Relaxed structures from a DFT study of P on C's site next to a vacancy of C in SiC (P63mc)

They can include metastable forms and reference structures, such as a clean host or a free molecule. Learned potentials proposed many of the starting structures, and made any amorphous part.

A periodic cell (C198PSi200, charge +2, net moment 1 μB), relaxed in r2SCAN:
399
Lattice="15.3893 0 0 -7.6947 13.3275 0 0 0 20.1545" pbc="T T T"
Si 4.617 2.67 -0.001
Si 3.077 5.336 -0.001
Si 4.616 8.01 -0.002
Si 7.695 7.999 -0.001
Si 6.162 10.656 0.002
C 0.043 0.018 1.886
C 3.077 0.009 1.886
C 6.12 0.001 1.885
C -1.532 2.662 1.89
C 1.55 2.678 1.888
C 4.623 2.674 1.891
C 7.687 2.682 1.889
C 10.802 2.693 1.888
C -3.072 5.335 1.886
C 0.001 5.327 1.885
C 3.082 5.35 1.89
C 9.234 5.334 1.89
C 6.141 5.362 1.889
C -1.554 7.977 1.883
C 1.531 7.983 1.871
C 7.693 8.005 1.891
C 10.768 7.995 1.89
C 4.58 8.082 1.895
C -0.056 10.621 1.867
C -6.148 10.669 1.89
C -3.089 10.661 1.887
C 6.198 10.685 1.89
P 1.641 13.203 1.879
C 4.696 13.32 1.888
Si 0.018 1.79 2.524
Si 3.082 1.785 2.523
Si 6.151 1.782 2.534
Si 12.326 1.779 2.54
Si -1.539 4.441 2.524
Si 1.545 4.451 2.523
Si 4.615 4.453 2.524
Si 7.683 4.476 2.526
Si 10.789 4.469 2.524
Si -3.088 7.1 2.522
Si -0.023 7.092 2.524
Si 3.078 7.122 2.528
Si 6.149 7.145 2.531
Si 9.231 7.11 2.524
Si -1.587 9.727 2.524
Si 1.428 9.712 2.507
Si -4.623 9.768 2.524
Si 7.721 9.772 2.531
Si -6.138 12.445 2.525
Si -3.111 12.44 2.524
Si 6.24 12.46 2.526
Si 9.259 1.955 2.599
Si 4.684 9.856 2.601
Si -0.191 12.328 2.599
Si 3.431 12.174 2.651
C 0.008 1.781 4.418
C 3.083 1.78 4.417
C 6.16 1.777 4.424
C 12.316 1.774 4.428
C -1.536 4.443 4.417
C 1.543 4.447 4.416
C 4.619 4.446 4.417
C 7.694 4.447 4.418
C 10.777 4.445 4.419
C -3.078 7.107 4.416
C 0.002 7.11 4.413
C 3.084 7.113 4.417
C 6.157 7.114 4.42
C 9.234 7.109 4.418
C -4.614 9.772 4.417
C -1.54 9.767 4.414
C 1.557 9.785 4.388
C 7.705 9.776 4.422
C -6.147 12.441 4.419
C -3.079 12.439 4.418
C 6.176 12.443 4.421
C 9.24 1.798 4.453
C 4.637 9.772 4.464
C -0.022 12.426 4.451
C 3.118 12.417 4.477
Si 3.079 0.005 5.048
Si -1.528 2.669 5.048
Si 1.545 2.67 5.045
Si 4.616 2.67 5.046
Si -3.073 5.333 5.047
Si 0.004 5.329 5.044
Si 3.081 5.33 5.045
Si 6.155 5.335 5.046
Si 9.236 5.335 5.047
Si -4.616 7.996 5.045
Si -1.541 7.99 5.048
Si 1.546 7.985 5.039
Si 7.7 7.999 5.049
Si -6.147 10.665 5.048
Si -3.081 10.661 5.046
Si 1.544 13.325 5.041
Si 0.018 0.008 5.051
Si 6.138 0.007 5.067
Si 12.346 0.008 5.077
Si 7.686 2.678 5.064
Si 10.79 2.678 5.068
Si 4.624 7.985 5.061
Si 3.095 10.646 5.092
Si -0.009 10.652 5.058
Si 6.183 10.671 5.067
C 0.007 0.003 6.935
C 3.082 0.002 6.932
C 6.154 0.002 6.941
C 12.324 0.002 6.948
C -1.534 2.667 6.933
C 1.543 2.668 6.93
C 4.619 2.668 6.932
C 7.695 2.669 6.94
C 10.78 2.668 6.942
C -3.075 5.331 6.932
C 0.002 5.332 6.928
C 3.081 5.333 6.929
C 6.158 5.333 6.931
C 9.236 5.331 6.931
C -4.615 7.996 6.93
C -1.537 7.995 6.93
C 1.541 8 6.923
C 4.619 7.995 6.94
C 7.697 7.998 6.932
C -6.151 10.664 6.932
C -3.075 10.662 6.929
C 0.005 10.654 6.933
C 6.164 10.665 6.943
C 1.543 13.325 6.924
C 3.078 10.652 6.954
Si 1.545 0.892 7.566
Si 4.615 0.893 7.57
Si 7.696 0.89 7.566
Si 10.778 0.89 7.568
Si 13.862 0.893 7.574
Si 0.005 3.556 7.564
Si 3.08 3.556 7.564
Si 6.155 3.557 7.568
Si 9.237 3.558 7.569
Si 12.319 3.557 7.57
Si -1.537 6.218 7.564
Si 1.541 6.218 7.56
Si 4.62 6.217 7.568
Si 7.697 6.22 7.565
Si 10.775 6.22 7.564
Si -3.077 8.884 7.563
Si 0 8.879 7.566
Si 3.08 8.876 7.576
Si 6.161 8.884 7.569
Si 9.237 8.886 7.565
Si -1.54 11.549 7.565
Si 1.539 11.549 7.57
Si 4.625 11.55 7.576
Si -4.614 11.553 7.565
Si 7.704 11.555 7.571
C 1.542 0.89 9.458
C 4.617 0.891 9.459
C 7.697 0.888 9.455
C 10.774 0.888 9.457
C 13.855 0.89 9.462
C 0.002 3.555 9.456
C 3.079 3.555 9.456
C 6.156 3.555 9.458
C 9.235 3.555 9.458
C 12.315 3.554 9.459
C -1.538 6.219 9.455
C 1.54 6.22 9.453
C 4.618 6.218 9.458
C 7.696 6.22 9.457
C 10.774 6.22 9.456
C -3.077 8.885 9.454
C 0.001 8.883 9.456
C 3.078 8.881 9.462
C 6.157 8.885 9.459
C 9.235 8.886 9.457
C -1.538 11.549 9.454
C 4.619 11.55 9.462
C -4.615 11.552 9.456
C 1.539 11.551 9.458
C 7.698 11.552 9.46
Si 0.004 0.002 10.083
Si 3.079 0.001 10.081
Si 6.156 0 10.078
Si 9.234 0.001 10.08
Si 12.315 0.001 10.081
Si -1.535 2.667 10.083
Si 1.541 2.667 10.081
Si 4.617 2.667 10.081
Si 7.695 2.667 10.079
Si 10.775 2.667 10.08
Si -3.077 5.332 10.08
Si 0.001 5.331 10.078
Si 3.079 5.331 10.08
Si 6.157 5.332 10.081
Si 9.235 5.333 10.08
Si -4.616 7.996 10.079
Si -1.539 7.995 10.078
Si 1.539 7.993 10.081
Si 4.619 7.994 10.082
Si 7.697 7.997 10.081
Si -6.153 10.662 10.081
Si -3.078 10.661 10.078
Si -0.001 10.66 10.078
Si 3.079 10.66 10.081
Si 6.16 10.662 10.082
C 0.001 0.001 11.97
C 3.077 0.001 11.968
C 6.155 0 11.964
C 9.233 0 11.965
C 12.313 0 11.967
C -1.538 2.666 11.969
C 1.539 2.666 11.968
C 4.616 2.667 11.968
C 7.694 2.666 11.966
C 10.773 2.666 11.967
C -3.078 5.331 11.967
C 0 5.33 11.966
C 3.077 5.331 11.967
C 6.155 5.332 11.968
C 9.233 5.332 11.967
C -4.618 7.996 11.967
C -1.541 7.995 11.964
C 1.537 7.994 11.967
C 4.617 7.995 11.968
C 7.695 7.997 11.969
C -6.156 10.662 11.969
C -3.08 10.661 11.964
C -0.002 10.661 11.964
C 3.078 10.661 11.967
C 6.157 10.662 11.968
Si 0.001 1.778 12.598
Si 3.077 1.778 12.597
Si 6.154 1.778 12.593
Si 9.233 1.779 12.591
Si 12.313 1.777 12.594
Si -1.539 4.443 12.596
Si 1.539 4.443 12.596
Si 4.616 4.443 12.596
Si 7.694 4.444 12.594
Si 10.772 4.444 12.593
Si -3.08 7.107 12.595
Si -0.003 7.106 12.594
Si 3.077 7.107 12.595
Si 6.157 7.108 12.596
Si 9.233 7.108 12.596
Si -4.619 9.773 12.595
Si -1.544 9.771 12.589
Si 1.537 9.771 12.59
Si 4.619 9.772 12.592
Si 7.695 9.773 12.597
Si -6.155 12.439 12.597
Si -3.08 12.438 12.592
Si -0.002 12.439 12.589
Si 3.078 12.439 12.59
Si 6.158 12.439 12.594
C 0 1.777 14.494
C 3.077 1.777 14.493
C 6.153 1.778 14.488
C 9.232 1.779 14.487
C 12.311 1.776 14.491
C -1.541 4.441 14.492
C 1.538 4.443 14.493
C 4.616 4.443 14.493
C 7.692 4.446 14.49
C 10.77 4.445 14.488
C -3.082 7.107 14.49
C -0.005 7.106 14.489
C 3.076 7.108 14.491
C 6.155 7.108 14.493
C 9.231 7.109 14.493
C -4.621 9.772 14.491
C -1.548 9.77 14.483
C 1.535 9.771 14.485
C 4.618 9.772 14.487
C 7.692 9.774 14.495
C -6.157 12.439 14.493
C -3.082 12.437 14.487
C -0.003 12.438 14.485
C 3.077 12.438 14.487
C 6.158 12.437 14.49
Si 0.001 0 15.112
Si 3.076 0 15.111
Si 6.149 -0.001 15.099
Si 9.231 0.002 15.094
Si -1.539 2.665 15.111
Si 1.539 2.666 15.113
Si 4.615 2.667 15.111
Si 7.691 2.671 15.102
Si 10.772 2.67 15.101
Si -0.003 5.329 15.11
Si 3.077 5.33 15.112
Si 6.153 5.332 15.113
Si 9.231 5.333 15.111
Si 12.309 5.331 15.11
Si -1.545 7.994 15.107
Si 1.534 7.992 15.102
Si 4.617 7.994 15.106
Si 7.693 7.997 15.113
Si 10.769 7.996 15.112
Si -3.084 10.66 15.106
Si -0.012 10.656 15.09
Si 3.078 10.658 15.089
Si 6.154 10.662 15.11
Si 9.231 10.662 15.113
Si 4.62 13.324 15.1
C 0 0 17.004
C 3.075 0 17.003
C 9.231 0.002 16.996
C 1.539 2.667 17.004
C 4.616 2.668 17.004
C 7.691 2.674 16.992
C 10.772 2.673 16.99
C 13.848 2.663 17.003
C -0.004 5.328 17.002
C 3.077 5.332 17.005
C 6.152 5.335 17.007
C 9.231 5.332 17.004
C 12.308 5.33 17.002
C -1.548 7.992 16.999
C 1.53 7.991 16.996
C 4.616 7.996 17.001
C 7.691 7.998 17.006
C 10.767 7.996 17.004
C -3.087 10.66 16.999
C -0.02 10.652 16.979
C 3.075 10.653 16.984
C 6.15 10.663 17.01
C 9.228 10.662 17.005
C -1.55 13.326 16.989
C 4.622 13.32 16.996
Si 1.539 0.891 17.63
Si 4.61 0.892 17.627
Si 7.671 0.901 17.59
Si 10.792 0.901 17.589
Si 13.855 0.888 17.629
Si -0.001 3.551 17.631
Si 3.077 3.556 17.633
Si 6.151 3.559 17.63
Si 9.232 3.557 17.624
Si 12.313 3.556 17.627
Si -1.543 6.216 17.627
Si 1.534 6.212 17.626
Si 4.614 6.221 17.634
Si 7.693 6.221 17.633
Si 10.77 6.22 17.631
Si -3.085 8.883 17.628
Si -0.012 8.876 17.616
Si 3.071 8.87 17.598
Si 6.155 8.884 17.631
Si 9.23 8.886 17.633
Si 1.52 11.528 17.555
Si 4.609 11.545 17.615
Si -4.623 11.552 17.629
Si -1.553 11.55 17.615
Si 7.693 11.553 17.632
C 1.542 0.894 19.527
C 4.615 0.892 19.528
C 7.67 0.901 19.491
C 10.8 0.899 19.484
C 13.851 0.881 19.529
C -0.002 3.549 19.53
C 3.08 3.56 19.532
C 6.156 3.561 19.533
C 9.234 3.554 19.527
C 12.312 3.552 19.528
C -1.543 6.215 19.526
C 1.532 6.212 19.525
C 4.613 6.233 19.537
C 7.693 6.223 19.532
C 10.77 6.219 19.53
C -3.085 8.884 19.528
C -0.013 8.877 19.519
C 3.061 8.86 19.511
C 6.152 8.889 19.533
C 9.229 8.887 19.532
C 1.499 11.522 19.453
C -4.624 11.554 19.529
C -1.556 11.551 19.517
C 7.687 11.554 19.532
C 4.589 11.534 19.56
Si 9.234 0 19.879
Si 3.016 10.629 20.007
Si 3.075 0.004 20.15
Si 7.696 2.677 20.143
Si 10.775 2.676 20.142
Si -0.006 5.324 20.148
Si 12.309 5.331 20.15
Si -1.554 7.986 20.144
Si 1.517 7.978 20.132
Si -0.04 10.647 20.119
Si -3.094 10.659 20.147
Si -1.552 13.324 20.14
Si 4.626 13.324 20.15
Si 0.01 0.005 20.15
Si 1.542 2.67 20.152
Si 13.851 2.663 20.152
Si 6.153 5.342 20.152
Si 9.233 5.336 20.152
Si 10.766 7.995 20.152
Si 9.23 10.663 20.152

A periodic cell (C198PSi200, charge +1), relaxed in r2SCAN:
399
Lattice="15.3893 0 0 -7.6947 13.3275 0 0 0 20.1545" pbc="T T T"
Si 6.152 0.005 -0.002
Si 7.686 2.667 0
Si 6.126 5.324 0.02
Si 9.216 5.332 -0.002
Si 4.596 7.975 0.02
Si 7.691 7.995 0.001
Si 6.147 10.646 -0.002
Si 0.002 10.657 -0.002
Si 3.075 10.654 0
C 1.527 2.613 1.799
C -0.052 5.348 1.799
C 3.086 0.012 1.879
C 6.151 0.025 1.89
C 9.235 0.001 1.888
C 7.693 2.68 1.892
C 10.769 2.667 1.887
C 13.845 2.663 1.879
C 4.572 2.774 1.898
C 9.243 5.341 1.889
C 12.306 5.335 1.878
C 6.198 5.365 1.906
C 1.61 7.904 1.898
C -4.601 8.004 1.885
C -1.524 7.998 1.879
C 4.667 8.017 1.906
C 7.727 8.016 1.892
C 0.019 10.646 1.89
C -6.142 10.672 1.885
C -3.067 10.669 1.885
C 3.089 10.654 1.892
C 6.169 10.666 1.889
C 4.616 13.325 1.887
C 7.695 13.322 1.878
Si 1.595 4.475 1.965
Si -0.006 1.771 2.492
Si 3.075 1.794 2.495
Si 6.144 1.822 2.524
Si 9.232 1.779 2.52
Si 12.307 1.775 2.514
Si -1.547 4.44 2.492
Si 10.774 4.445 2.515
Si 7.717 4.453 2.53
Si -3.067 7.112 2.512
Si 0.013 7.097 2.495
Si 6.208 7.138 2.531
Si 9.255 7.118 2.521
Si 1.572 9.741 2.524
Si -4.605 9.781 2.516
Si -1.53 9.775 2.513
Si 4.636 9.788 2.53
Si 7.713 9.788 2.521
Si -6.147 12.447 2.512
Si -3.073 12.446 2.513
Si 0.007 12.443 2.52
Si 3.078 12.437 2.52
Si 6.159 12.44 2.515
Si 4.648 4.603 2.609
Si 3.232 7.055 2.609
P 1.619 4.489 4.219
C 3.115 1.747 4.404
C -0.007 1.751 4.4
C 6.165 1.789 4.416
C 9.24 1.78 4.415
C 12.318 1.781 4.411
C -1.565 4.45 4.4
C 10.776 4.446 4.412
C 7.731 4.45 4.424
C -3.069 7.117 4.411
C 6.187 7.126 4.431
C 9.251 7.116 4.418
C -0.008 7.156 4.404
C -4.605 9.781 4.413
C -1.533 9.79 4.41
C 1.554 9.776 4.416
C 4.641 9.801 4.424
C 7.71 9.785 4.418
C -6.144 12.443 4.411
C -3.061 12.436 4.41
C 0.009 12.445 4.414
C 3.084 12.444 4.415
C 6.16 12.441 4.412
C 4.71 4.461 4.481
C 3.14 7.18 4.481
Si 6.167 0.005 5.036
Si 9.241 0.005 5.04
Si 12.317 0.004 5.038
Si -1.537 2.667 5.034
Si 7.709 2.673 5.044
Si 10.778 2.669 5.038
Si 9.255 5.341 5.045
Si 12.293 5.341 5.035
Si -4.605 8.007 5.04
Si -1.547 8.031 5.036
Si 7.723 8.013 5.05
Si -6.141 10.667 5.04
Si -3.068 10.668 5.037
Si 0.01 10.669 5.036
Si 3.091 10.672 5.044
Si 6.175 10.676 5.045
Si -4.591 13.304 5.036
Si 7.693 13.307 5.035
Si 1.558 2.482 5.075
Si 4.641 2.667 5.056
Si -0.149 5.44 5.076
Si 6.233 5.354 5.074
Si 1.552 8.017 5.056
Si 4.675 8.052 5.074
Si 3.301 5.46 5.153
C 0.009 0.003 6.925
C 3.089 0.002 6.926
C 6.165 0.006 6.925
C 9.241 0.005 6.928
C 12.319 0.005 6.926
C -1.531 2.67 6.92
C 1.551 2.662 6.935
C 4.628 2.67 6.937
C 7.704 2.672 6.931
C 10.78 2.67 6.926
C -3.071 5.338 6.925
C 0.003 5.344 6.935
C 9.248 5.339 6.933
C -4.605 8.004 6.93
C -1.531 8.006 6.926
C 1.548 8.005 6.937
C 7.713 8.007 6.938
C -6.144 10.669 6.93
C -3.068 10.668 6.926
C 0.01 10.667 6.925
C 3.088 10.668 6.931
C 6.17 10.671 6.933
C 6.184 5.347 6.955
C 3.112 5.351 6.985
C 4.644 8.013 6.955
Si 1.549 0.876 7.573
Si 4.628 0.889 7.564
Si 7.704 0.893 7.561
Si 10.779 0.893 7.559
Si 13.857 0.89 7.557
Si 0.001 3.555 7.554
Si 3.097 3.554 7.571
Si 6.172 3.561 7.57
Si 9.244 3.56 7.563
Si 12.316 3.559 7.557
Si -1.545 6.235 7.573
Si 1.548 6.237 7.571
Si 4.657 6.243 7.605
Si 7.72 6.233 7.578
Si 10.781 6.228 7.564
Si -3.071 8.894 7.562
Si 0.006 8.895 7.564
Si 3.092 8.896 7.57
Si 6.18 8.9 7.578
Si 9.249 8.894 7.566
Si -4.606 11.553 7.562
Si -1.53 11.556 7.558
Si 1.547 11.556 7.561
Si 4.627 11.557 7.563
Si 7.706 11.555 7.564
C 0.006 3.558 9.446
C 1.545 0.888 9.458
C 4.623 0.891 9.456
C 7.7 0.893 9.455
C 10.777 0.892 9.453
C 13.856 0.891 9.45
C 3.083 3.556 9.458
C 6.162 3.559 9.461
C 9.239 3.559 9.456
C 12.316 3.558 9.45
C -1.536 6.225 9.458
C 1.543 6.223 9.458
C 4.632 6.228 9.481
C 7.706 6.227 9.468
C 10.779 6.224 9.457
C -3.072 8.89 9.455
C 0.005 8.889 9.456
C 3.085 8.889 9.461
C 6.168 8.892 9.468
C 9.242 8.89 9.459
C -4.61 11.554 9.455
C -1.533 11.554 9.452
C 1.545 11.554 9.455
C 4.623 11.554 9.456
C 7.702 11.554 9.457
Si 0.003 0.001 10.08
Si 3.085 0 10.081
Si 6.162 0.002 10.079
Si 9.238 0.003 10.079
Si 12.315 0.003 10.077
Si -1.536 2.667 10.073
Si 1.543 2.667 10.078
Si 4.624 2.667 10.082
Si 7.701 2.669 10.082
Si 10.776 2.668 10.077
Si -3.076 5.333 10.08
Si 0.003 5.334 10.078
Si 3.084 5.335 10.085
Si 6.169 5.335 10.093
Si 9.241 5.334 10.085
Si -4.611 8.001 10.082
Si -1.535 8.003 10.081
Si 1.543 8.003 10.082
Si 4.627 8.007 10.093
Si 7.705 8.003 10.09
Si -6.149 10.666 10.082
Si -3.072 10.666 10.078
Si 0.005 10.667 10.079
Si 3.084 10.667 10.082
Si 6.162 10.668 10.085
C -0.001 -0.001 11.965
C 3.079 0 11.965
C 6.158 0.001 11.965
C 9.235 0.001 11.967
C 12.312 0 11.965
C -1.54 2.665 11.959
C 1.538 2.665 11.962
C 4.619 2.666 11.967
C 7.696 2.668 11.969
C 10.772 2.666 11.965
C -3.08 5.332 11.965
C -0.001 5.331 11.962
C 3.079 5.332 11.968
C 6.159 5.332 11.976
C 9.234 5.332 11.972
C -4.616 7.998 11.968
C -1.539 7.999 11.965
C 1.54 7.998 11.967
C 4.619 7.999 11.976
C 7.696 7.998 11.976
C -6.155 10.663 11.968
C -3.076 10.663 11.965
C 0.001 10.664 11.965
C 3.08 10.663 11.969
C 6.156 10.662 11.972
Si -0.003 1.775 12.59
Si 3.078 1.776 12.593
Si 6.158 1.776 12.596
Si 9.234 1.777 12.598
Si 12.309 1.776 12.593
Si -1.542 4.441 12.59
Si 1.537 4.442 12.592
Si 4.618 4.443 12.599
Si 7.695 4.443 12.606
Si 10.77 4.442 12.597
Si -3.078 7.109 12.596
Si -0.001 7.109 12.593
Si 3.079 7.11 12.599
Si 6.157 7.109 12.607
Si 9.235 7.109 12.602
Si -4.615 9.775 12.598
Si -1.538 9.776 12.595
Si 1.539 9.777 12.596
Si 4.617 9.774 12.606
Si 7.695 9.775 12.602
Si -6.155 12.439 12.596
Si -3.076 12.439 12.595
Si 0.001 12.44 12.598
Si 3.078 12.439 12.598
Si 6.154 12.438 12.597
C -0.01 1.771 14.481
C 3.074 1.774 14.485
C 6.155 1.774 14.489
C 9.228 1.775 14.493
C 12.303 1.773 14.487
C -1.55 4.438 14.481
C 1.531 4.438 14.483
C 4.612 4.44 14.492
C 7.685 4.442 14.502
C 10.763 4.44 14.49
C -3.082 7.107 14.489
C -0.005 7.107 14.485
C 3.073 7.105 14.492
C 6.151 7.105 14.502
C 9.23 7.107 14.496
C -4.619 9.773 14.492
C -1.541 9.774 14.489
C 1.535 9.775 14.489
C 4.612 9.766 14.502
C 7.691 9.771 14.496
C -6.159 12.437 14.489
C -3.078 12.437 14.489
C -0.003 12.438 14.493
C 3.073 12.436 14.493
C 6.148 12.433 14.49
Si 1.529 2.658 15.096
Si 4.616 2.66 15.105
Si 7.689 2.663 15.118
Si 10.765 2.663 15.113
Si 13.841 2.66 15.104
Si -0.012 5.327 15.096
Si 3.07 5.327 15.105
Si 6.143 5.33 15.127
Si 9.225 5.33 15.118
Si 12.301 5.327 15.105
Si -1.543 7.998 15.107
Si 1.534 7.999 15.105
Si 4.61 7.987 15.127
Si 7.691 7.994 15.121
Si 10.769 7.996 15.114
Si -3.079 10.661 15.113
Si -0.003 10.661 15.115
Si 3.073 10.659 15.118
Si 6.15 10.656 15.118
Si 9.231 10.66 15.114
Si -4.618 13.324 15.107
Si -1.542 13.326 15.115
Si 1.535 13.325 15.116
Si 4.611 13.323 15.113
Si 7.686 13.321 15.105
C 1.521 2.648 16.979
C 4.615 2.658 16.989
C 7.685 2.663 17.008
C 10.761 2.662 17.003
C 13.835 2.657 16.991
C -0.024 5.325 16.979
C 3.055 5.318 16.993
C 6.131 5.33 17.026
C 9.217 5.329 17.008
C 12.292 5.326 16.991
C -1.545 8 16.995
C 1.531 7.999 16.989
C 4.603 7.976 17.026
C 7.686 7.992 17.01
C 10.766 7.995 17.003
C 6.146 10.649 17.008
C -3.08 10.661 17.002
C -0.005 10.659 17.006
C 3.071 10.655 17.008
C 9.229 10.658 17.003
C -4.618 13.321 16.994
C -1.544 13.326 17.006
C 1.532 13.324 17.006
C 4.608 13.32 17.003
C 7.68 13.314 16.991
Si 1.527 0.865 17.604
Si 4.611 0.888 17.631
Si 7.689 0.887 17.636
Si 10.765 0.885 17.633
Si 13.841 0.88 17.625
Si -0.016 3.545 17.603
Si 3.064 3.53 17.589
Si 6.145 3.55 17.638
Si 9.224 3.552 17.635
Si 12.299 3.55 17.625
Si -1.565 6.222 17.604
Si 1.511 6.22 17.589
Si 7.677 6.217 17.642
Si 10.757 6.218 17.629
Si -3.084 8.885 17.629
Si -0.004 8.881 17.631
Si 3.069 8.878 17.638
Si 6.144 8.872 17.642
Si 9.227 8.882 17.633
Si -4.62 11.546 17.629
Si -1.542 11.549 17.635
Si 1.534 11.547 17.636
Si 4.61 11.543 17.635
Si 7.686 11.538 17.629
Si 4.575 6.195 17.667
C 1.522 0.837 19.489
C 4.612 0.894 19.536
C 7.691 0.89 19.533
C 10.767 0.886 19.53
C 13.842 0.879 19.523
C -0.017 3.544 19.499
C 3.049 3.488 19.461
C 6.142 3.554 19.537
C 9.223 3.554 19.532
C 12.299 3.552 19.523
C -1.592 6.231 19.489
C 1.467 6.228 19.461
C 7.665 6.217 19.539
C 10.749 6.221 19.525
C -3.082 8.888 19.525
C 0.002 8.878 19.536
C 3.071 8.874 19.537
C 6.139 8.861 19.539
C 9.229 8.883 19.529
C -4.617 11.546 19.525
C 1.538 11.547 19.533
C 4.612 11.542 19.532
C 7.684 11.53 19.525
C -1.538 11.551 19.534
C 4.522 6.165 19.619
Si 1.516 2.596 20.071
Si 4.598 2.681 20.147
Si 10.763 2.663 20.15
Si 13.837 2.658 20.137
Si 2.886 5.221 20.124
Si -0.072 5.346 20.071
Si 12.284 5.331 20.139
Si -1.547 7.999 20.141
Si 1.542 7.973 20.147
Si 10.769 7.998 20.149
Si -3.077 10.663 20.149
Si 9.233 10.659 20.149
Si -4.619 13.32 20.141
Si 4.61 13.321 20.15
Si 7.681 13.304 20.139
Si 1.535 13.326 20.152
